Relaxed structures: amorphous Ni56B23Mo21

A learned potential made each cell by melting and quenching, and DFT then relaxed it at 0 K.

A cell of the glass, with its volume free (B22Mo20Ni54), relaxed in r2SCAN:
96
Lattice="10.035 0 0 0 10.035 0 0 0 10.035" pbc="T T T"
B 8.557 2.879 0.207
Ni 5.037 6.667 0.198
Ni 8.826 8.134 0.173
Ni 8.525 0.764 0.316
Ni 0.502 2.674 0.413
Mo 6.737 4.178 0.388
B 6.477 0.803 0.463
Ni 4.979 2.288 0.622
Mo 9.733 5.578 0.588
Ni 3.559 8.809 0.8
Ni 1.134 7.965 1.121
Ni 1.92 4.649 1.191
Ni 7.282 6.577 1.445
B 9.654 9.503 1.421
Ni 1.506 0.246 1.6
Ni 2.68 2.502 1.701
B 3.449 0.65 1.755
Ni 5.325 0.131 1.857
Ni 7.238 1.91 1.952
Ni 4.339 4.342 1.987
B 5.456 5.951 1.959
Ni 8.88 3.764 2.136
Mo 3.085 6.677 2.081
Ni 7.686 9.379 2.162
B 5.73 3.004 2.34
Ni 9.619 1.542 2.448
B 0.9 3.263 2.367
Ni 5.357 7.845 2.368
Ni 9.279 7.473 2.472
B 8.553 5.681 2.748
Ni 6.672 4.708 2.907
Ni 0.63 5.572 3.19
B 1.212 7.77 3.18
Ni 3.034 9.204 3.246
Ni 4.349 1.836 3.305
Ni 0.031 9.486 3.396
Ni 1.749 1.446 3.624
B 4.981 3.838 3.808
B 8.527 2.503 3.906
Mo 2.608 4.121 3.901
Ni 4.691 5.88 3.929
B 8.243 8.628 3.899
Ni 7.22 6.855 3.992
B 4.251 7.848 4.097
Ni 6.56 2.627 4.191
Ni 5.56 9.391 4.167
Ni 7.919 0.622 4.339
Ni 0.328 3.266 4.286
Ni 8.513 4.72 4.468
Ni 2.473 6.847 4.492
Mo 9.719 7.185 5.033
Ni 1.458 9.073 5.153
B 9.268 9.376 5.312
Mo 3.258 0.981 5.373
Ni 6.173 4.689 5.448
Ni 4.377 3.095 5.497
Mo 0.194 1.259 5.652
Ni 7.406 8.539 5.657
Mo 5.886 1.013 5.916
Ni 3.726 8.725 5.866
Mo 5.506 7.069 6.022
Mo 0.437 5.032 6.201
Mo 3.263 5.248 6.239
Mo 8.216 2.878 6.27
Ni 2.107 2.977 6.431
Mo 7.944 5.987 6.595
B 5.99 3.044 6.71
Ni 1.913 7.23 6.804
Ni 8.127 0.371 6.893
Ni 0.016 8.935 7.168
B 4.263 0.312 7.345
B 0.302 3.121 7.308
Mo 2.056 0.334 7.471
Ni 5.946 9.242 7.48
Mo 4.148 2.614 8.014
Ni 6.38 4.446 7.955
Ni 7.91 8.141 7.956
Ni 4.548 5.828 8.056
B 6.029 7.185 8.216
Ni 9.621 1.641 8.336
Mo 10.021 6.648 8.393
Mo 3.851 8.291 8.367
B 1.614 2.312 8.45
Ni 8.918 4.126 8.508
B 1.597 8.357 8.465
Ni 1.465 4.337 8.592
Mo 6.928 2.049 8.676
B 8.763 9.772 8.662
Ni 7.541 6.172 9.163
Ni 4.863 0.391 9.271
Mo 2.44 6.496 9.484
Ni 0.554 9.69 9.51
Ni 3.952 4.398 9.747
Ni 2.67 1.101 9.791
B 2.517 3.079 9.831
Mo 6.459 8.631 9.983

A cell of the glass, with its volume free (B24Mo22Ni58), relaxed in r2SCAN:
104
Lattice="10.3232 0 0 0 10.3232 0 0 0 10.3232" pbc="T T T"
B 1.211 5.246 0.011
B 2.25 8.887 0.116
Ni 5.521 0.532 0.208
Ni 0.352 3.467 0.34
B 7.544 4.301 0.372
Ni 8.436 2.514 0.456
Mo 0.572 7.347 0.726
Ni 5.621 4.823 0.818
B 10.035 9.725 0.963
Ni 8.176 0.25 1.06
Ni 3.206 0.683 1.176
Ni 4.501 2.764 1.234
Mo 3.236 5.515 1.179
Mo 4.105 8.563 1.17
Ni 0.213 1.322 1.315
Ni 7.491 6.154 1.346
Ni 2.251 2.977 1.461
Ni 6.518 8.855 1.541
Ni 8.8 8.242 1.652
Ni 1.5 9.489 1.793
Ni 6.781 3.067 1.961
Ni 8.962 4.223 1.983
Mo 0.915 5.315 2.252
B 9.093 6.252 2.534
Mo 5.642 0.896 2.619
B 0.206 2.982 2.572
Mo 5.039 6.534 2.616
B 3.538 1.822 2.85
Ni 2.34 7.525 2.807
Ni 8.673 1.907 2.93
Ni 9.854 9.95 3.06
B 5.405 8.88 3.204
Ni 1.556 1.062 3.315
Ni 7.607 9.923 3.314
Mo 4.858 3.859 3.49
Mo 7.258 7.455 3.635
B 1.304 9.236 3.74
Mo 3.487 9.872 3.719
Mo 7.329 4.823 3.76
B 6.839 2.453 3.946
Mo 2.182 3.386 3.896
Mo 10.229 7.412 4.078
Ni 9.867 4.671 4.17
Mo 2.893 5.768 4.412
Ni 0.017 2.281 4.683
B 8.466 2.978 4.65
Ni 4.628 7.808 4.796
Mo 4.639 1.757 4.987
Ni 5.948 9.83 4.972
Ni 7.944 1.081 5.194
Ni 8.294 8.805 5.386
Mo 2.147 8.183 5.497
Mo 0.093 10.119 5.534
B 3.84 4.029 5.588
Mo 5.593 5.566 5.593
Ni 8.223 6.359 5.708
Ni 2.276 1.229 5.762
B 6.514 7.704 5.78
Ni 6.762 3.138 5.913
Ni 9.05 4.055 6.237
Mo 0.472 5.979 6.188
Mo 1.554 3.677 6.332
Ni 4.094 9.705 6.478
B 6.378 9.274 6.79
Ni 9.706 1.836 6.931
B 7.275 4.96 6.974
B 7.669 1.707 7.108
Mo 3.138 5.766 7.088
Ni 5.8 1.04 7.216
Ni 3.743 2.809 7.184
Ni 5.075 7.528 7.25
Mo 9.947 8.21 7.285
Ni 8.205 10.13 7.306
Ni 1.835 9.671 7.503
B 3.456 0.887 7.577
B 1.687 7.472 7.596
Ni 7.441 7.717 7.63
B 3.267 8.152 7.665
Ni 5.542 4.118 7.806
B 0.034 0.162 7.917
Ni 8.906 5.799 7.891
Ni 1.633 1.744 8.072
Ni 0.147 3.887 8.294
Mo 8.067 3.367 8.474
Ni 0.734 6.183 8.719
Ni 5.959 9.358 8.703
B 4.488 7.929 9.131
Ni 3.582 9.732 9.124
Ni 7.465 0.989 9.169
Ni 2.489 4.089 9.232
Ni 6.946 5.495 9.154
Ni 4.529 5.808 9.193
Ni 9.894 1.625 9.267
Ni 3.662 1.893 9.423
Ni 9.28 9.587 9.447
Ni 2.648 7.237 9.522
B 4.414 3.831 9.709
Ni 8.586 7.41 9.685
Ni 1.22 0.019 9.809
Ni 6.13 2.811 9.847
B 1.649 2.002 10.085
Ni 6.094 7.447 10.109
B 7.409 9.145 10.055
Ni 9.304 5.251 10.184

A cell of the glass, with its volume free (B22Mo20Ni54), relaxed in r2SCAN:
96
Lattice="10.044 0 0 0 10.044 0 0 0 10.044" pbc="T T T"
Ni 5.988 0.983 0.099
B 1.517 4.222 0.077
Ni 9.907 5.353 0.157
Ni 8.007 3.92 0.409
Ni 3.481 4.419 0.364
B 9.664 0.119 0.608
Mo 10.036 7.709 0.773
Mo 7.68 9.008 0.866
Ni 2.648 7.702 1.194
Ni 5.803 3.237 1.33
Ni 0.025 3.311 1.375
Ni 7.635 6.288 1.387
B 3.895 6.026 1.51
Ni 5.348 7.601 1.527
Ni 3.941 9.757 1.454
Mo 8.033 1.556 1.641
Ni 1.816 5.551 1.651
Ni 1.108 1.203 1.786
Mo 3.631 2.133 1.848
B 1.462 9.2 1.838
Ni 5.654 0.962 2.5
Ni 9.642 9.648 2.54
Ni 3.927 4.461 2.695
B 6.816 7.992 2.804
Mo 9.812 5.301 2.941
Ni 1.744 3.491 3.043
Mo 7.635 4.105 3.028
Ni 8.684 7.558 3.223
Ni 1.203 7.719 3.226
Ni 3.668 6.797 3.264
Ni 6.113 6.235 3.405
Ni 2.474 9.904 3.396
Ni 7.433 9.788 3.503
B 1.721 1.686 3.647
B 7.119 1.781 3.723
Ni 5.506 3.054 3.702
Mo 4.938 8.851 3.777
Mo 9.434 2.21 3.875
Ni 1.912 5.484 4.251
Ni 3.494 2.013 4.461
B 8.065 5.964 4.464
Mo 9.487 9.412 4.942
Ni 4.092 4.575 5.014
B 4.892 6.517 5.035
B 1.662 8.899 4.962
Ni 5.742 0.854 5.071
B 7.869 0.946 5.208
Ni 9.072 4.391 5.326
Mo 7.015 7.926 5.342
Ni 1.417 0.885 5.42
Ni 7.197 2.838 5.441
Mo 0.117 6.866 5.415
Ni 2.801 7.384 5.376
Ni 6.453 5.124 5.456
B 5.107 2.838 5.628
Mo 1.578 3.426 5.639
Ni 3.483 9.703 5.686
B 4.725 8.058 5.895
Mo 9.408 2.087 6.609
Ni 8.157 6.196 6.723
B 8.98 8.261 6.826
Ni 2.95 5.553 6.867
Ni 1.053 8.914 6.913
Mo 3.575 1.785 6.96
Ni 8.015 10.014 6.963
Ni 5.597 9.459 7.109
Ni 5.055 4.081 7.21
B 1.616 6.969 7.301
Mo 0.388 4.86 7.355
Mo 5.507 6.606 7.402
Mo 6.182 1.772 7.536
Mo 7.794 3.908 7.732
Mo 3.434 8.221 7.774
Ni 1.308 1.2 7.903
Ni 2.493 3.694 8.18
Ni 9.842 7.078 8.21
Ni 7.5 8.029 8.197
B 3.978 5.069 8.557
B 6.953 9.877 8.732
Ni 9.611 9.383 8.797
B 1.351 8.057 8.861
Ni 3.9 0.479 9
Ni 0.152 3.172 9.009
Mo 8.396 1.488 9.141
Ni 7.946 5.967 9.109
Ni 4.57 2.767 9.197
Ni 1.984 6.095 9.161
Ni 5.524 8.694 9.411
Ni 5.881 4.855 9.468
B 6.556 2.88 9.557
Ni 4.276 6.678 9.712
B 0.53 1.298 9.775
B 6.37 6.908 9.785
B 3.622 8.693 9.89
Ni 1.791 9.665 9.928
Ni 2.246 2.25 9.978

A cell of the glass, with its volume free (B24Mo22Ni58), relaxed in r2SCAN:
104
Lattice="10.3106 0 0 0 10.3106 0 0 0 10.3106" pbc="T T T"
B 5.276 4.672 0.028
Ni 8.967 3.178 0.076
Ni 8.981 5.917 0.13
Ni 7.164 7.642 0.05
Ni 2.345 6.656 0.151
Mo 9.639 8.564 0.199
Mo 3.116 0.995 0.278
Ni 0.688 4.846 0.294
Ni 0.814 2.423 0.475
Ni 5.287 2.615 0.49
Mo 3.113 3.957 0.713
Ni 6.894 5.322 1.009
Mo 6.153 0.263 1.071
Ni 4.669 6.308 1.115
Mo 8.828 0.785 1.3
Ni 3.721 8.982 1.284
Ni 0.963 0.02 1.421
B 0.036 6.51 1.534
B 7.845 8.995 1.538
Ni 7.251 2.927 1.713
B 1.224 3.846 1.942
Ni 1.339 8.043 1.941
B 10.049 2.743 2.075
Ni 9.21 4.677 2.127
Ni 8.324 7.039 2.069
Ni 6.003 8.261 2.158
Ni 1.928 1.964 2.4
Ni 5.213 4.033 2.419
Ni 1.813 5.741 2.433
Ni 4.386 1.532 2.523
B 3.839 5.53 2.649
Ni 9.581 9.004 2.777
B 7.229 4.655 2.866
B 4.846 9.804 2.93
Ni 2.724 10.112 3.196
Ni 2.957 3.8 3.309
Ni 5.93 6.185 3.302
Ni 8.714 2.669 3.508
Mo 3.503 7.682 3.46
Ni 10.199 6.583 3.635
Mo 7.437 10.103 3.551
Mo 0.09 0.919 3.703
Ni 0.576 3.745 3.742
Ni 6.49 2.087 3.809
B 4.612 2.898 3.985
Ni 7.901 7.384 4.28
Ni 1.036 8.662 4.35
Ni 8.448 5.082 4.426
Ni 3.929 5.42 4.597
Ni 6.141 4.22 4.73
Mo 5.679 8.496 4.725
Mo 2.454 1.791 4.832
Mo 4.895 0.733 5.016
B 7.75 3.216 5.184
B 0.024 5.183 5.252
B 7.872 8.887 5.414
B 1.21 10.308 5.427
Ni 8.269 1.39 5.499
Mo 1.775 6.634 5.581
Ni 9.684 3.34 5.707
Ni 1.789 4.171 5.717
B 3.953 7.17 5.721
Mo 3.155 9.344 5.738
Ni 9.535 9.795 5.693
Ni 4.257 3.255 5.882
Ni 5.769 6.213 5.869
Mo 9.602 7.181 6.227
Ni 7.005 10.086 6.701
Mo 0.763 1.631 6.824
Mo 7.76 4.764 6.829
Ni 7.25 7.663 6.804
Mo 6.401 2.337 6.933
B 5.589 4.462 6.948
Ni 3.685 5.315 6.95
B 2.654 3.232 7.13
Ni 4.975 8.136 7.154
B 5.089 10.289 7.202
Ni 3.537 1.384 7.252
B 8.933 0.604 7.351
Ni 0.027 4.952 7.428
Mo 0.977 9.081 7.367
Ni 8.908 2.663 7.905
Mo 2.713 7.297 7.916
Ni 8.835 8.925 8.099
Ni 8.39 6.514 8.432
Ni 3.58 9.643 8.391
B 2.018 0.475 8.54
Mo 5.84 6.103 8.522
Mo 4.412 3.517 8.609
Ni 2.098 4.835 8.669
Ni 2.031 2.459 8.849
Ni 6.265 9.136 8.837
Ni 5.353 1.119 8.943
B 8.981 4.549 8.878
Ni 0.428 6.96 8.855
Ni 7.749 0.699 8.981
B 0.236 3.459 9.033
Ni 6.966 3.808 9.242
Mo 10.236 0.652 9.313
B 3.869 5.625 9.561
Ni 4.411 7.799 9.654
Ni 1.76 9.01 9.849
B 4.726 9.729 9.981
B 7.204 2.024 10.252

A cell of the glass, with its volume free (B22Mo20Ni54), relaxed in r2SCAN:
96
Lattice="10.0377 0 0 0 10.0377 0 0 0 10.0377" pbc="T T T"
Ni 2.382 5.303 0.149
Ni 6.238 5.605 0.128
Ni 9.979 8.9 0.192
Ni 3.083 2.943 0.253
B 4.358 4.766 0.444
Ni 7.561 2.26 0.484
Mo 5.655 8.468 0.508
Mo 3.866 0.452 0.752
B 3.371 8.078 0.896
Ni 0.783 3.546 0.961
Ni 5.308 2.981 1.125
Ni 9.601 0.933 1.304
Mo 8.525 4.695 1.42
Ni 6.192 0.699 1.501
B 0.812 5.441 1.509
Ni 4.406 6.395 1.605
B 7.241 6.732 1.575
Ni 9.647 7.033 1.562
Ni 1.836 9.314 1.645
Ni 7.736 8.781 1.896
Ni 2.024 6.939 1.968
Ni 1.827 1.693 2.072
B 3.81 2.201 2.227
B 9.154 2.621 2.223
B 7.293 2.887 2.297
Mo 3.122 4.412 2.479
Mo 6.128 4.84 2.658
Ni 3.924 8.324 2.78
Ni 9.808 9.087 2.949
Ni 7.96 1.077 3.056
Ni 6.079 7.463 3.079
Ni 0.717 3.462 3.33
Ni 3.453 0.465 3.358
Ni 8.203 6.451 3.355
Ni 0.507 5.755 3.614
B 4.617 6.206 3.626
Mo 5.667 2.404 3.772
Mo 5.75 9.85 3.758
Ni 0.155 1.21 3.976
Ni 2.977 2.561 4.077
Mo 8.378 3.867 4.083
Mo 1.906 8.652 4.12
B 9.785 7.498 4.172
Ni 2.827 6.312 4.308
B 2.076 4.392 4.617
Mo 7.753 8.688 4.683
B 1.202 2.518 5.023
Mo 4.412 4.289 5.114
Mo 6.412 5.881 5.158
Ni 4.612 7.9 5.263
Ni 2.11 0.756 5.436
Ni 8.093 1.233 5.412
B 3.857 9.79 5.391
B 4.1 1.523 5.531
Mo 10.024 9.285 5.677
Ni 0.399 4.195 5.776
Mo 8.72 6.155 5.808
Ni 1.025 6.929 5.819
Ni 6.86 3.447 6.077
B 8.718 2.945 6.23
Mo 5.949 0.247 6.332
B 3.051 7.016 6.254
Ni 2.644 2.851 6.435
Ni 2.508 5.153 6.542
Ni 2.521 8.817 6.671
Ni 6.705 7.802 6.811
Mo 0.292 1.725 7.007
Ni 4.975 2.473 7.149
B 5.539 4.458 7.144
Ni 4.686 6.269 7.125
B 0.541 5.578 7.423
Ni 8.305 9.508 7.46
Ni 8.989 4.26 7.687
Ni 7.744 1.778 7.798
Ni 7.025 5.661 7.781
Ni 9.634 7.353 7.787
Mo 3.153 0.942 7.969
Ni 4.602 8.724 7.957
Ni 1.989 6.847 8.117
Ni 0.675 9.424 8.054
Mo 1.471 3.714 8.422
Ni 3.994 4.324 8.495
B 6.56 8.982 8.459
B 5.902 7.204 8.625
B 9.305 0.687 8.846
Ni 6.427 3.53 8.81
Ni 5.692 0.802 8.957
B 4.678 2.462 9.198
B 8.014 4.81 9.347
Ni 2.541 8.829 9.323
Ni 9.416 2.651 9.368
Ni 4.044 6.773 9.384
Ni 10.023 5.6 9.515
Mo 8.039 7.407 9.578
Mo 1.393 1.115 9.724
Ni 7.779 9.96 9.805

A cell of the glass, with its volume free (B24Mo22Ni58), relaxed in r2SCAN:
104
Lattice="10.3211 0 0 0 10.3211 0 0 0 10.3211" pbc="T T T"
Mo 8.34 8.353 0.026
B 1.451 0.712 0.33
Mo 4.654 4.527 0.251
Ni 5.14 1.331 0.425
Ni 8.835 3.786 0.536
B 0.714 3.878 0.626
Ni 5.982 7.167 0.681
Mo 3.374 7.357 0.692
B 6.79 3.882 0.801
Ni 3.055 9.878 0.774
B 8.595 0.12 0.927
Mo 2.763 2.605 0.87
Ni 8.318 6.15 1.187
Ni 7.518 1.874 1.3
Ni 0.019 1.982 1.339
B 4.892 8.902 1.385
Ni 6.674 9.843 1.522
B 9.798 7.345 1.582
Mo 0.288 9.41 1.576
Ni 2.601 5.237 1.898
Ni 5.606 2.991 2.215
Ni 1.321 7.205 2.174
Mo 10.202 5.051 2.317
B 6.865 6.491 2.413
B 2.538 8.876 2.398
B 8.823 2.957 2.536
B 3.911 3.913 2.46
Ni 5.1 5.562 2.504
B 6.032 1.05 2.611
Ni 7.441 4.486 2.575
Ni 8.254 8.151 2.677
Ni 8.934 0.589 2.789
Ni 1.511 3.34 2.813
Ni 4.322 10.142 2.841
Mo 1.741 0.64 2.937
Ni 5.746 8.024 2.968
Ni 3.459 7.224 3.288
Ni 3.621 2.208 3.383
Ni 7.404 2.146 3.75
B 1.747 6.144 3.8
Ni 7.062 9.921 3.906
Ni 9.975 2.342 4.01
Ni 10.057 6.975 4.067
Ni 3.23 4.491 4.246
Ni 7.648 6.303 4.234
Ni 9.763 9.354 4.172
Ni 5.37 1.218 4.521
Mo 1.771 8.642 4.504
Mo 5.858 4.011 4.573
Ni 0.688 4.756 4.757
Ni 5.292 6.466 4.78
B 6.629 8.132 4.846
Mo 8.467 4.092 4.897
Mo 1.784 2.633 5.106
Mo 4.516 8.859 5.141
Ni 3.048 0.515 5.182
Ni 0.617 0.524 5.421
Ni 2.864 6.353 5.519
Ni 8.551 1.063 5.603
B 0.936 6.61 5.701
Ni 8.353 8.191 5.657
Ni 4.028 2.665 5.934
Ni 6.566 10.07 6.159
Ni 9.475 5.884 6.259
B 4.82 0.783 6.376
Mo 6.57 2.416 6.485
Ni 4.58 4.914 6.547
B 4.499 6.986 6.53
Ni 10.169 3.207 6.568
Ni 0.25 8.356 6.573
B 1.709 9.776 6.697
Mo 6.817 6.577 6.865
Ni 2.796 7.985 7.143
Ni 1.856 1.519 7.23
Mo 2.131 4.324 7.151
Ni 7.882 4.339 7.304
Ni 9.782 0.088 7.446
B 7.717 0.655 7.5
Ni 3.508 10.155 7.451
Ni 5.27 8.572 7.579
Ni 1.039 6.486 7.789
Ni 7.755 8.987 7.92
B 5.858 4.502 8.019
Ni 8.824 2.16 8.14
Ni 5.535 0.775 8.267
Ni 9.006 7.01 8.252
Mo 4.052 3.101 8.452
Mo 4.537 6.394 8.729
B 9.835 8.763 8.675
Mo 9.928 4.703 8.753
Ni 1.533 9.371 8.794
B 2.333 7.351 9.047
B 6.538 7.68 8.969
B 3.525 8.709 9
Mo 0.868 2.466 9.181
Mo 6.725 2.842 9.249
Ni 3.126 1.029 9.336
Mo 7.219 5.537 9.463
Ni 7.511 0.419 9.557
Mo 2.16 5.113 9.716
Ni 9.988 0.225 9.786
Ni 5.284 9.235 9.836
B 8.884 1.894 10.085
Ni 0.491 7.326 10.066
